Relaxed crystal structures

InNbF8 (P4/mmm), relaxed in r2SCAN+rVV10:
{"group": "P4/mmm", "cell": {"a": 4.979, "c": 5.184}, "sites": [["In", "1a", 0, 0, 0], ["Nb", "1c", 0.5, 0.5, 0], ["F", "8r", 0.263, 0.263, 0.2212]]}

InNbF8 (P-1), relaxed in r2SCAN+rVV10:
{"group": "P-1", "cell": {"a": 5.302, "b": 5.616, "c": 11.25, "alpha": 73.45, "beta": 91.03, "gamma": 90.84}, "sites": [["In", "1a", 0, 0, 0], ["In", "1e", 0.5, 0.5, 0], ["Nb", "2i", 0.246, 0.0941, 0.3251], ["F", "2i", 0.174, 0.3444, 0.9495], ["F", "2i", 0.6726, 0.1635, 0.0301], ["F", "2i", 0.1131, 0.9627, 0.1828], ["F", "2i", 0.3779, 0.385, 0.1829], ["F", "2i", 0.3923, 0.2434, 0.4353], ["F", "2i", 0.1028, 0.8246, 0.4377], ["F", "2i", 0.9525, 0.2816, 0.291], ["F", "2i", 0.5361, 0.9368, 0.2961]]}

InNbF8 (P422), relaxed in r2SCAN+rVV10:
{"group": "P422", "cell": {"a": 4.917, "c": 4.882}, "sites": [["In", "1a", 0, 0, 0], ["Nb", "1c", 0.5, 0.5, 0], ["F", "8p", 0.3333, 0.1968, 0.2201]]}

InNbF8 (P1), relaxed in r2SCAN+rVV10:
{"group": "P1", "cell": {"a": 5.518, "b": 5.49, "c": 11.767, "alpha": 91.4, "beta": 93.27, "gamma": 55.36}, "sites": [["In", "1a", 0.135, 0.124, 0.0948], ["In", "1a", 0.8164, 0.8481, 0.9345], ["Nb", "1a", 0.4828, 0.4337, 0.3129], ["Nb", "1a", 0.4601, 0.551, 0.7107], ["F", "1a", 0.7305, 0.214, 0.035], ["F", "1a", 0.2145, 0.7553, 1.0015], ["F", "1a", 1.0642, 0.382, 0.9532], ["F", "1a", 0.5919, -0.1473, 0.0712], ["F", "1a", 0.2665, 0.3843, 0.1814], ["F", "1a", 0.2775, 0.8338, 0.2453], ["F", "1a", 0.8119, 0.3699, 0.228], ["F", "1a", 0.6551, 0.4996, 0.4378], ["F", "1a", 0.1701, 0.5309, 0.3979], ["F", "1a", 0.6836, 0.0287, 0.3263], ["F", "1a", 0.5242, 0.7839, 0.8287], ["F", "1a", 0.0756, 0.7292, 0.7789], ["F", "1a", 0.5864, 0.238, 0.8253], ["F", "1a", 0.4219, 0.3102, 0.6109], ["F", "1a", 0.2886, 0.8607, 0.6086], ["F", "1a", 0.8499, 0.3894, 0.6851]]}

InNbF8 (P21), relaxed in r2SCAN+rVV10:
{"group": "P2_1", "cell": {"a": 5.327, "b": 5.606, "c": 11.162, "beta": 102.15}, "sites": [["In", "2a", 0.7592, 0.009, 0.0362], ["Nb", "2a", 0.3756, 0.2117, 0.3011], ["F", "2a", 0.9194, 0.3169, 0.9876], ["F", "2a", 0.4112, 0.181, 0.9635], ["F", "2a", 0.0509, 0.0727, 0.2046], ["F", "2a", 0.5629, 0.0431, 0.1895], ["F", "2a", 0.3126, 0.4459, 0.1671], ["F", "2a", 0.4104, 0.9372, 0.3944], ["F", "2a", 0.6831, 0.355, 0.3691], ["F", "2a", 0.1943, 0.3919, 0.3912]]}

InNbF8 (P21/c), relaxed in r2SCAN+rVV10:
{"group": "P2_1/c", "cell": {"a": 10.488, "b": 6.461, "c": 9.429, "beta": 100.9}, "sites": [["In", "4e", 0.0369, 0.8824, 0.7821], ["Nb", "4e", 0.6862, 0.0735, 0.845], ["F", "4e", 0.041, 0.1678, 0.8845], ["F", "4e", 0.9683, 0.0984, 0.6187], ["F", "4e", 0.8369, 0.9012, 0.8171], ["F", "4e", 0.796, 0.3173, 0.8114], ["F", "4e", 0.7837, 0.1091, 0.0415], ["F", "4e", 0.606, 0.8394, 0.8967], ["F", "4e", 0.5574, 0.253, 0.8738], ["F", "4e", 0.6342, 1.0586, 0.6476]]}

InNbF8 (Cmmm), relaxed in r2SCAN+rVV10:
{"group": "Cmmm", "cell": {"a": 5.772, "b": 7.558, "c": 5.947}, "sites": [["In", "2a", 0, 0, 0], ["Nb", "2c", 0.5, 0, 0.5], ["F", "4i", 0, 0.2563, 0], ["F", "4j", 0, 0.253, 0.5], ["F", "8o", 0.2619, 0, 0.2737]]}

InNbF8 (I4/m), relaxed in r2SCAN+rVV10:
{"group": "I4/m", "cell": {"a": 5.806, "c": 13.269}, "sites": [["In", "2a", 0, 0, 0], ["Nb", "2b", 0, 0, 0.5], ["F", "4e", 0, 0, 0.1436], ["F", "4e", 0, 0, 0.3608], ["F", "8h", 0.32, 0.219, 0]]}

InNbF8 (P21212), relaxed in r2SCAN+rVV10:
{"group": "P2_12_12", "cell": {"a": 4.831, "b": 4.979, "c": 11.411}, "sites": [["In", "2a", 0, 0, 0.071], ["Nb", "2b", 0, 0.5, 0.6639], ["F", "4c", 0.2564, 0.1616, 0.943], ["F", "4c", 0.2669, 0.1485, 0.1996], ["F", "4c", 0.7201, 0.3004, 0.3071], ["F", "4c", 0.262, 0.1657, 0.4389]]}

InNbF8 (Pbcn), relaxed in r2SCAN+rVV10:
{"group": "Pbcn", "cell": {"a": 4.829, "b": 23.072, "c": 4.982}, "sites": [["In", "4c", 0, 0.2149, 0.25], ["Nb", "4c", 0, 0.5839, 0.25], ["F", "8d", 0.2561, 0.7218, 0.9119], ["F", "8d", 0.2664, 0.8488, 0.8989], ["F", "8d", 0.7212, 0.9022, 0.05], ["F", "8d", 0.266, 0.9677, 0.9164]]}

InNbF8 (P2/c), relaxed in r2SCAN+rVV10:
{"group": "P2/c", "cell": {"a": 5.767, "b": 11.679, "c": 5.209, "beta": 127.47}, "sites": [["In", "2e", 0, 0.0835, 0.25], ["Nb", "2f", 0.5, 0.3337, 0.25], ["F", "4g", 0.2387, 0.0522, 0.7384], ["F", "4g", 0.2567, 0.2049, 0.243], ["F", "4g", 0.7294, 0.3067, 0.6955], ["F", "4g", 0.2563, 0.4381, 0.2396]]}

InNbF8 (C2/c), relaxed in r2SCAN+rVV10:
{"group": "C2/c", "cell": {"a": 7.986, "b": 12.781, "c": 5.503, "beta": 86.2}, "sites": [["In", "4e", 0, 0.077, 0.25], ["Nb", "4e", 0, 0.318, 0.75], ["F", "8f", 0.1553, 0.9892, 0.4626], ["F", "8f", 0.0169, 0.1982, 0.5204], ["F", "8f", 0.0403, 0.4037, 0.4864], ["F", "8f", 0.2357, 0.3202, 0.791]]}
